Relaxed structures from a DFT study of In on Ga's site at the I2 stacking fault on (0001) in GaN (P63mc)

They can include metastable forms and reference structures, such as a clean host or a free molecule. Learned potentials proposed many of the starting structures, and made any amorphous part.

A guest at one site (Ga119InN120), relaxed in r2SCAN:
240
Lattice="9.551 -5.5143 0 0 11.0286 0 -1.5918 -0.9191 25.9299" pbc="T T T"
N 4.775 -2.761 1.939
N 7.957 -2.756 1.939
N -0.002 -0.002 1.937
N 3.184 0 1.948
N 6.37 -0.002 1.937
N 1.593 2.756 1.948
N 4.775 2.756 1.948
N 7.962 2.758 1.939
N -0.002 5.515 1.939
N 3.184 5.516 1.937
N 6.37 5.515 1.939
N 1.593 8.268 1.939
Ga 6.368 -3.677 2.58
Ga 1.587 -0.923 2.576
Ga 4.781 -0.923 2.576
Ga 7.96 -0.92 2.583
Ga -0.005 1.835 2.576
Ga 3.184 1.837 2.594
Ga 6.373 1.835 2.575
Ga 1.592 4.601 2.576
Ga 4.776 4.601 2.576
Ga 7.959 4.594 2.583
Ga 0 7.352 2.58
Ga 3.184 7.352 2.583
N 6.368 -3.677 4.53
N 1.581 -0.928 4.522
N 4.787 -0.928 4.522
N 7.96 -0.92 4.535
N -0.013 1.832 4.522
N 6.381 1.832 4.522
N 1.59 4.608 4.522
N 4.778 4.608 4.522
N 7.959 4.594 4.535
N 0 7.352 4.53
N 3.184 7.352 4.535
N 3.184 1.837 4.559
Ga 3.184 -0.031 5.148
Ga 1.566 2.772 5.148
Ga 4.802 2.772 5.148
Ga 4.778 -2.763 5.175
Ga 7.954 -2.757 5.175
Ga 0.001 0 5.175
Ga 6.367 0 5.175
Ga 7.965 2.757 5.175
Ga -0.003 5.518 5.175
Ga 3.184 5.513 5.175
Ga 6.371 5.518 5.175
Ga 1.59 8.265 5.175
N 4.781 -2.785 7.128
N 7.933 -2.749 7.128
N 3.184 -0.152 7.078
N 0.008 0.004 7.132
N 6.36 0.004 7.132
N 1.461 2.832 7.078
N 4.907 2.832 7.078
N 7.986 2.766 7.128
N -0.021 5.532 7.128
N 3.184 5.504 7.132
N 6.389 5.532 7.128
N 1.587 8.243 7.128
Ga 6.368 -3.677 7.777
Ga 1.58 -0.958 7.772
Ga 4.788 -0.958 7.772
Ga 7.953 -0.916 7.771
Ga -0.038 1.846 7.772
In 3.184 1.837 7.769
Ga 6.407 1.846 7.772
Ga 1.565 4.624 7.772
Ga 4.803 4.624 7.772
Ga 7.966 4.598 7.771
Ga 3.184 7.344 7.771
Ga 0 7.352 7.777
N 6.368 -3.677 9.731
N 1.594 -0.923 9.729
N 4.774 -0.923 9.729
N 7.957 -0.918 9.726
N -0.001 1.841 9.729
N 6.369 1.841 9.729
N 1.588 4.594 9.729
N 4.78 4.594 9.729
N 7.962 4.596 9.726
N 3.184 7.348 9.726
N 0 7.352 9.731
N 3.184 1.837 9.884
Ga 4.774 -2.762 10.371
Ga 7.956 -2.754 10.371
Ga 0.003 0.001 10.366
Ga 3.184 -0.021 10.407
Ga 6.365 0.001 10.366
Ga 1.575 2.766 10.407
Ga 4.793 2.766 10.407
Ga 7.963 2.76 10.371
Ga -0.004 5.515 10.371
Ga 3.184 5.51 10.366
Ga 6.372 5.515 10.371
Ga 1.594 8.266 10.371
N 4.775 -2.761 12.325
N 7.957 -2.755 12.325
N 0.003 0.001 12.322
N 6.365 0.001 12.322
N 7.962 2.759 12.325
N -0.003 5.514 12.325
N 3.184 5.511 12.322
N 6.371 5.514 12.325
N 1.593 8.267 12.325
N 3.184 -0.014 12.354
N 1.581 2.763 12.354
N 4.787 2.763 12.354
Ga 7.962 -4.594 12.965
Ga 3.184 -1.849 12.979
Ga 6.364 -1.838 12.965
Ga 1.592 0.918 12.975
Ga 4.776 0.918 12.975
Ga 7.957 0.921 12.965
Ga -0.009 3.681 12.979
Ga 3.184 3.676 12.975
Ga 6.377 3.681 12.979
Ga 1.591 6.429 12.965
Ga 4.777 6.429 12.965
Ga 0.004 9.191 12.965
N 7.961 -4.595 14.918
N 3.184 -1.844 14.929
N 6.366 -1.838 14.918
N 1.591 0.918 14.927
N 4.777 0.918 14.927
N 7.958 0.92 14.919
N -0.005 3.678 14.929
N 3.184 3.677 14.927
N 6.372 3.678 14.929
N 1.592 6.431 14.918
N 4.776 6.431 14.919
N 0.002 9.19 14.918
Ga 6.368 -3.677 15.561
Ga 1.593 -0.921 15.565
Ga 4.775 -0.921 15.565
Ga 7.955 -0.917 15.565
Ga -0.001 1.839 15.565
Ga 3.184 1.837 15.566
Ga 6.368 1.839 15.565
Ga 1.591 4.595 15.565
Ga 4.777 4.595 15.565
Ga 7.963 4.597 15.565
Ga 3.184 7.347 15.565
Ga 0 7.352 15.561
N 6.368 -3.677 17.512
N 1.592 -0.92 17.515
N 4.776 -0.92 17.515
N 7.958 -0.919 17.515
N 0 1.838 17.515
N 3.184 1.837 17.516
N 6.368 1.838 17.515
N 1.592 4.595 17.515
N 4.776 4.595 17.515
N 7.961 4.596 17.515
N 3.184 7.35 17.515
N 0 7.352 17.512
Ga 7.959 -4.595 18.153
Ga 3.184 -1.84 18.153
Ga 6.367 -1.839 18.154
Ga 1.592 0.918 18.154
Ga 4.776 0.918 18.153
Ga 7.96 0.919 18.153
Ga -0.001 3.676 18.153
Ga 3.184 3.676 18.153
Ga 6.369 3.676 18.153
Ga 1.591 6.432 18.154
Ga 4.776 6.433 18.153
Ga 0.001 9.189 18.153
N 7.959 -4.596 20.103
N 3.184 -1.839 20.103
N 6.367 -1.839 20.104
N 1.592 0.918 20.104
N 4.776 0.918 20.104
N 7.96 0.919 20.103
N 0 3.675 20.103
N 3.184 3.675 20.104
N 6.368 3.676 20.103
N 1.592 6.433 20.104
N 4.776 6.433 20.103
N 0 9.19 20.103
Ga 6.368 -3.677 20.743
Ga 1.592 -0.92 20.743
Ga 4.775 -0.92 20.742
Ga 7.96 -0.92 20.742
Ga 0 1.837 20.743
Ga 3.184 1.837 20.743
Ga 6.367 1.837 20.742
Ga 1.592 4.594 20.742
Ga 4.776 4.594 20.742
Ga 7.96 4.595 20.743
Ga 0 7.352 20.743
Ga 3.184 7.352 20.742
N 6.368 -3.677 22.692
N 1.592 -0.919 22.693
N 4.775 -0.92 22.693
N 7.96 -0.92 22.692
N 0.001 1.837 22.693
N 3.183 1.837 22.693
N 6.367 1.837 22.692
N 1.592 4.594 22.693
N 4.775 4.594 22.692
N 7.96 4.595 22.693
N 0 7.352 22.692
N 3.184 7.352 22.692
Ga 7.96 -4.596 23.332
Ga 3.183 -1.839 23.332
Ga 6.368 -1.839 23.33
Ga 1.592 0.918 23.333
Ga 4.775 0.919 23.332
Ga 7.959 0.918 23.33
Ga 0 3.675 23.332
Ga 3.184 3.675 23.332
Ga 6.368 3.676 23.33
Ga 1.592 6.433 23.33
Ga 4.776 6.433 23.33
Ga 0.001 9.19 23.332
N 7.96 -4.595 25.283
N 3.183 -1.839 25.283
N 6.368 -1.839 25.279
N 1.592 0.918 25.284
N 4.775 0.919 25.283
N 7.959 0.918 25.28
N 0 3.675 25.283
N 3.184 3.675 25.283
N 6.368 3.676 25.279
N 1.592 6.433 25.279
N 4.776 6.433 25.28
N 0.001 9.19 25.283
Ga 6.367 -3.676 25.919
Ga 1.592 -0.919 25.925
Ga 4.777 -0.92 25.919
Ga 7.958 -0.919 25.919
Ga 0.001 1.837 25.925
Ga 3.183 1.837 25.925
Ga 6.368 1.838 25.919
Ga 1.592 4.596 25.919
Ga 4.777 4.595 25.919
Ga 7.959 4.594 25.919
Ga 0.001 7.35 25.919
Ga 3.184 7.35 25.919

A guest at one site (Ga119InN120), relaxed in r2SCAN:
240
Lattice="9.551 -5.5143 0 0 11.0286 0 -1.5918 -0.9191 25.9299" pbc="T T T"
Ga 7.956 -2.755 0.002
Ga 0.002 0.002 0
Ga 3.183 -0.02 0.037
Ga 6.364 0.002 0
Ga 9.547 0.002 0.002
Ga 1.573 2.768 0.037
Ga 4.793 2.768 0.037
Ga 7.961 2.759 0.002
Ga 3.183 5.512 0
Ga 6.37 5.516 0.002
Ga 1.592 8.268 0.002
Ga 4.775 8.268 0.002
N 4.775 -2.759 1.954
N 7.957 -2.756 1.954
N 0.001 0.001 1.954
N 3.183 -0.012 1.981
N 6.366 0.001 1.954
N 1.581 2.764 1.981
N 4.786 2.764 1.981
N 7.96 2.758 1.954
N -0.002 5.515 1.954
N 3.183 5.513 1.954
N 6.368 5.515 1.954
N 1.591 8.27 1.954
Ga 6.367 -3.676 2.595
Ga 1.587 -0.923 2.604
Ga 4.779 -0.923 2.604
Ga 7.958 -0.918 2.595
Ga -0.007 1.837 2.604
Ga 3.183 1.838 2.594
Ga 6.373 1.837 2.604
Ga 1.59 4.602 2.604
Ga 4.777 4.602 2.604
Ga 7.959 4.596 2.595
Ga 0 7.353 2.595
Ga 3.183 7.352 2.595
N 6.367 -3.676 4.546
N 7.959 -0.919 4.546
N 3.183 1.838 4.548
N 7.958 4.595 4.546
N 0 7.353 4.546
N 3.183 7.353 4.546
N 1.589 -0.92 4.553
N 4.778 -0.92 4.553
N -0.003 1.837 4.553
N 6.37 1.837 4.553
N 1.591 4.599 4.553
N 4.775 4.599 4.553
Ga 4.775 -2.758 5.189
Ga 7.957 -2.756 5.189
Ga -0.002 -0.001 5.191
Ga 3.183 0 5.186
Ga 6.369 -0.001 5.191
Ga 1.591 2.757 5.186
Ga 4.775 2.757 5.186
Ga 7.96 2.758 5.189
Ga -0.002 5.515 5.189
Ga 3.183 5.516 5.191
Ga 6.368 5.515 5.189
Ga 1.591 8.27 5.189
N 4.775 -2.758 7.139
N 7.958 -2.757 7.139
N -0.001 0 7.14
N 3.183 0 7.137
N 6.367 0 7.14
N 1.591 2.757 7.137
N 4.775 2.757 7.137
N 7.96 2.758 7.139
N -0.001 5.515 7.139
N 3.183 5.515 7.14
N 6.368 5.515 7.139
N 1.592 8.271 7.139
Ga 6.367 -3.676 7.778
Ga 1.592 -0.919 7.777
Ga 4.775 -0.919 7.777
Ga 7.959 -0.919 7.779
Ga 0 1.839 7.777
Ga 3.183 1.838 7.776
Ga 6.367 1.839 7.777
Ga 1.591 4.595 7.777
Ga 4.776 4.595 7.777
Ga 7.959 4.595 7.779
Ga 0 7.352 7.778
Ga 3.183 7.353 7.779
N 6.367 -3.676 9.728
N 1.592 -0.919 9.728
N 4.775 -0.919 9.728
N 7.959 -0.919 9.729
N 0 1.838 9.728
N 3.183 1.838 9.727
N 6.367 1.839 9.727
N 1.591 4.595 9.728
N 4.776 4.595 9.727
N 7.959 4.595 9.729
N 0 7.352 9.728
N 3.183 7.352 9.729
Ga 4.775 -2.757 10.365
Ga 7.959 -2.757 10.365
Ga 0 0 10.366
Ga 3.183 0 10.365
Ga 6.367 0 10.365
Ga 1.592 2.757 10.365
Ga 4.775 2.757 10.364
Ga 7.959 2.757 10.365
Ga 0 5.514 10.365
Ga 3.183 5.514 10.365
Ga 6.367 5.515 10.365
Ga 1.591 8.272 10.365
N 4.774 -2.757 12.318
N 7.959 -2.757 12.317
N 0 0 12.319
N 3.183 0 12.318
N 6.366 0.001 12.317
N 1.592 2.757 12.318
N 4.775 2.757 12.317
N 7.959 2.757 12.318
N 0 5.514 12.318
N 3.183 5.514 12.317
N 6.367 5.515 12.317
N 1.591 8.272 12.317
Ga 7.959 -4.595 12.958
Ga 3.183 -1.838 12.958
Ga 6.367 -1.838 12.956
Ga 1.591 0.919 12.959
Ga 4.775 0.92 12.958
Ga 7.959 0.919 12.956
Ga -0.001 3.676 12.958
Ga 3.184 3.676 12.958
Ga 6.367 3.676 12.956
Ga 1.592 6.433 12.956
Ga 4.775 6.433 12.956
Ga 0 9.191 12.958
N 7.959 -4.594 14.911
N 3.182 -1.838 14.911
N 6.367 -1.838 14.907
N 1.591 0.919 14.912
N 4.774 0.92 14.911
N 7.959 0.919 14.908
N -0.001 3.675 14.911
N 3.184 3.675 14.911
N 6.367 3.676 14.907
N 1.591 6.433 14.907
N 4.775 6.433 14.908
N 0 9.191 14.911
Ga 6.366 -3.675 15.55
Ga 4.776 -0.919 15.549
Ga 7.957 -0.919 15.55
Ga 6.368 1.839 15.55
Ga 1.591 4.596 15.549
Ga 4.776 4.596 15.55
Ga 7.958 4.595 15.549
Ga 0 7.351 15.55
Ga 3.183 7.351 15.55
Ga 1.591 -0.918 15.555
Ga 0 1.838 15.555
Ga 3.182 1.838 15.555
N 6.365 -3.674 17.499
N 1.591 -0.918 17.508
N 4.777 -0.92 17.497
N 7.956 -0.918 17.499
N 0 1.838 17.508
N 3.183 1.838 17.508
N 6.369 1.84 17.499
N 1.591 4.598 17.497
N 4.778 4.596 17.499
N 7.956 4.594 17.497
N 0 7.35 17.499
N 3.183 7.35 17.499
Ga 7.953 -4.598 18.135
Ga 3.188 -1.842 18.135
Ga 6.367 -1.838 18.143
Ga 4.781 0.917 18.135
Ga 7.959 0.919 18.14
Ga -0.001 3.683 18.135
Ga 3.184 3.683 18.135
Ga 6.366 3.676 18.143
Ga 1.591 6.434 18.143
Ga 4.775 6.434 18.14
Ga -0.006 9.187 18.135
Ga 1.591 0.919 18.154
N 7.946 -4.6 20.082
N 3.194 -1.847 20.082
N 6.367 -1.838 20.095
N 1.591 0.919 20.119
N 4.788 0.914 20.082
N 7.959 0.919 20.09
N -0.003 3.69 20.082
N 3.185 3.69 20.082
N 6.366 3.676 20.095
N 1.591 6.434 20.095
N 4.775 6.434 20.09
N -0.012 9.182 20.082
Ga 6.361 -3.675 20.735
Ga 1.591 -0.949 20.708
Ga 4.775 -0.919 20.735
Ga 7.955 -0.914 20.735
Ga 6.372 1.839 20.735
Ga -0.027 1.854 20.708
Ga 3.21 1.854 20.708
Ga 1.591 4.595 20.735
Ga 4.779 4.6 20.735
Ga 7.959 4.596 20.735
Ga -0.003 7.347 20.735
Ga 3.185 7.347 20.735
N 1.591 -1.07 22.638
N -0.132 1.914 22.638
N 3.314 1.914 22.638
N 6.341 -3.667 22.688
N 4.767 -0.914 22.691
N 7.937 -0.901 22.688
N 6.393 1.848 22.688
N 1.591 4.587 22.691
N 4.796 4.614 22.688
N 7.966 4.6 22.691
N -0.006 7.325 22.688
N 3.188 7.325 22.688
Ga 7.92 -4.587 23.331
Ga 3.195 -1.876 23.331
Ga 6.36 -1.834 23.331
In 1.591 0.919 23.328
Ga 4.814 0.928 23.331
Ga 7.959 0.919 23.337
Ga -0.027 3.706 23.331
Ga 3.21 3.706 23.331
Ga 6.373 3.68 23.331
Ga 1.591 6.426 23.331
Ga 4.775 6.434 23.337
Ga -0.013 9.153 23.331
N 7.957 -4.592 25.288
N 3.182 -1.84 25.288
N 6.365 -1.837 25.287
N 4.776 0.922 25.288
N 7.959 0.919 25.29
N -0.003 3.677 25.288
N 3.186 3.677 25.288
N 6.369 3.678 25.287
N 1.591 6.431 25.287
N 4.775 6.434 25.29
N 0.001 9.188 25.288
N 1.591 0.919 25.443

A guest at one site (Ga119InN120), relaxed in r2SCAN:
240
Lattice="9.551 -5.5143 0 0 11.0286 0 -1.5918 -0.9191 25.9299" pbc="T T T"
Ga 6.368 0 -0.001
Ga 3.184 5.514 -0.001
N 4.778 -2.758 1.949
N 4.774 2.756 1.949
N 0 5.517 1.949
N 7.961 -2.754 1.95
N 3.185 -0.002 1.95
N 6.368 0 1.953
N 1.591 2.76 1.95
N 7.957 2.757 1.95
N 3.184 5.514 1.953
N 6.366 5.512 1.95
N 1.595 8.272 1.95
N 0 0 2.105
Ga 6.37 -3.677 2.592
Ga 1.61 -0.929 2.629
Ga 4.779 -0.921 2.594
Ga 7.96 -0.915 2.594
Ga 3.182 1.837 2.592
Ga 6.364 1.837 2.594
Ga 0 1.859 2.629
Ga 1.592 4.599 2.594
Ga 4.773 4.593 2.594
Ga 7.942 4.585 2.629
Ga 0 7.355 2.592
Ga 3.187 7.351 2.594
N 6.369 -3.677 4.546
N 4.777 -0.92 4.546
N 7.959 -0.917 4.546
N 3.183 1.838 4.546
N 6.366 1.837 4.546
N 1.592 4.597 4.546
N 4.774 4.595 4.546
N 0 7.354 4.546
N 3.185 7.352 4.546
N 1.603 -0.925 4.573
N 0 1.851 4.573
N 7.949 4.589 4.573
Ga 4.776 -2.757 5.187
Ga 7.955 -2.752 5.196
Ga 0 0 5.186
Ga 3.19 0.002 5.196
Ga 6.368 0 5.187
Ga 1.596 2.762 5.196
Ga 4.775 2.757 5.187
Ga 7.958 2.751 5.196
Ga 0 5.515 5.187
Ga 3.184 5.514 5.187
Ga 6.361 5.516 5.196
Ga 1.594 8.266 5.196
N 4.775 -2.757 7.138
N 7.957 -2.755 7.145
N 0 0 7.14
N 3.187 0.002 7.145
N 6.367 0 7.138
N 1.595 2.759 7.145
N 4.776 2.758 7.138
N 7.959 2.754 7.145
N 0 5.514 7.138
N 3.184 5.514 7.138
N 6.365 5.516 7.145
N 1.592 8.268 7.145
Ga 6.366 -3.675 7.783
Ga 1.592 -0.919 7.778
Ga 4.777 -0.919 7.781
Ga 7.959 -0.917 7.781
Ga 0 1.838 7.778
Ga 3.186 1.839 7.783
Ga 6.366 1.837 7.781
Ga 1.592 4.597 7.781
Ga 4.774 4.595 7.781
Ga 7.959 4.595 7.778
Ga 0 7.351 7.783
Ga 3.185 7.352 7.781
N 6.367 -3.676 9.732
N 1.592 -0.919 9.73
N 4.776 -0.919 9.731
N 7.959 -0.918 9.731
N 0 1.839 9.73
N 3.184 1.839 9.732
N 6.367 1.838 9.731
N 1.592 4.596 9.731
N 4.775 4.595 9.731
N 7.959 4.595 9.73
N 0 7.352 9.732
N 3.185 7.352 9.731
Ga 4.776 -2.757 10.369
Ga 7.96 -2.757 10.368
Ga 0 0 10.367
Ga 3.184 0 10.368
Ga 6.368 0 10.369
Ga 1.592 2.758 10.368
Ga 4.776 2.757 10.369
Ga 7.959 2.757 10.368
Ga 0 5.514 10.369
Ga 3.184 5.515 10.369
Ga 6.367 5.514 10.368
Ga 1.592 8.272 10.368
N 4.775 -2.757 12.321
N 7.959 -2.757 12.32
N 0 0 12.32
N 3.184 0 12.32
N 6.368 0 12.321
N 1.592 2.757 12.32
N 4.776 2.757 12.321
N 7.959 2.757 12.32
N 0 5.514 12.321
N 3.184 5.515 12.321
N 6.367 5.514 12.32
N 1.592 8.272 12.32
Ga 7.959 -4.595 12.96
Ga 3.183 -1.838 12.96
Ga 6.368 -1.838 12.96
Ga 1.592 0.919 12.96
Ga 4.776 0.919 12.96
Ga 7.959 0.92 12.961
Ga 0 3.676 12.96
Ga 3.184 3.676 12.96
Ga 6.368 3.676 12.961
Ga 1.592 6.434 12.96
Ga 4.776 6.433 12.961
Ga 0 9.191 12.96
N 7.959 -4.596 14.913
N 3.183 -1.838 14.912
N 6.367 -1.839 14.912
N 1.591 0.919 14.912
N 4.776 0.919 14.912
N 7.959 0.92 14.913
N 0 3.676 14.912
N 3.184 3.677 14.912
N 6.368 3.677 14.913
N 1.591 6.434 14.912
N 4.776 6.433 14.913
N 0 9.191 14.913
Ga 6.368 -3.676 15.555
Ga 1.591 -0.919 15.555
Ga 4.776 -0.919 15.553
Ga 7.959 -0.919 15.552
Ga -0.001 1.838 15.555
Ga 3.184 1.838 15.552
Ga 6.367 1.839 15.555
Ga 1.592 4.595 15.553
Ga 4.776 4.595 15.555
Ga 7.959 4.595 15.556
Ga 0 7.353 15.555
Ga 3.184 7.353 15.552
N 6.368 -3.676 17.505
N 1.591 -0.92 17.505
N 4.776 -0.919 17.502
N 7.959 -0.919 17.501
N -0.001 1.838 17.505
N 3.184 1.838 17.501
N 6.367 1.839 17.505
N 1.592 4.595 17.502
N 4.776 4.595 17.505
N 7.959 4.595 17.507
N 0 7.353 17.505
N 3.184 7.353 17.501
Ga 7.959 -4.596 18.147
Ga 3.185 -1.839 18.141
Ga 6.368 -1.837 18.141
Ga 1.593 0.92 18.141
Ga 4.774 0.919 18.141
Ga 7.959 0.918 18.141
Ga 0 3.677 18.141
Ga 3.183 3.675 18.141
Ga 6.368 3.677 18.147
Ga 1.593 6.433 18.141
Ga 4.775 6.434 18.141
Ga -0.001 9.191 18.147
N 7.959 -4.596 20.1
N 3.186 -1.84 20.091
N 6.368 -1.835 20.091
N 1.594 0.92 20.089
N 4.773 0.918 20.091
N 7.959 0.916 20.089
N 0 3.679 20.091
N 3.182 3.675 20.091
N 6.368 3.677 20.1
N 1.595 6.432 20.091
N 4.773 6.435 20.089
N 0 9.191 20.1
Ga 6.362 -3.673 20.727
Ga 1.598 -0.916 20.727
Ga 4.776 -0.919 20.732
Ga 7.959 -0.919 20.735
Ga 0.005 1.842 20.727
Ga 3.184 1.838 20.735
Ga 6.367 1.832 20.727
Ga 1.592 4.595 20.732
Ga 4.77 4.598 20.727
Ga 7.959 4.595 20.746
Ga 0.001 7.346 20.727
Ga 3.183 7.353 20.735
N 6.357 -3.667 22.674
N 1.605 -0.914 22.674
N 4.776 -0.919 22.682
N 7.959 -0.919 22.687
N 0.011 1.847 22.674
N 3.184 1.838 22.687
N 6.365 1.824 22.674
N 1.592 4.595 22.682
N 4.763 4.6 22.674
N 7.959 4.595 22.711
N 0.002 7.339 22.674
N 3.184 7.353 22.687
Ga 7.959 -4.565 23.3
Ga 3.19 -1.839 23.327
Ga 6.366 -1.833 23.327
Ga 1.592 0.919 23.327
Ga 4.772 0.915 23.327
Ga 7.959 0.92 23.327
Ga 0.002 3.682 23.327
Ga 3.178 3.675 23.327
Ga 6.341 3.661 23.3
Ga 1.596 6.429 23.327
Ga 4.776 6.433 23.327
Ga 0.027 9.175 23.3
N 7.959 -4.443 25.23
N 6.236 3.6 25.23
N 0.132 9.115 25.23
N 3.21 -1.847 25.28
N 6.363 -1.811 25.28
N 1.585 0.915 25.283
N 4.755 0.901 25.28
N 7.959 0.928 25.283
N 0.005 3.704 25.28
N 3.158 3.667 25.28
N 1.613 6.415 25.28
N 4.783 6.429 25.283
Ga 3.19 -3.68 25.923
Ga 6.355 -3.638 25.924
In -1.591 -0.919 25.92
Ga 1.631 -0.927 25.924
Ga 3.178 1.835 25.923
Ga 6.341 1.809 25.924
Ga 0.013 1.876 25.924
Ga -1.592 4.603 25.923
Ga 4.737 4.587 25.924
Ga 0.027 7.323 25.924
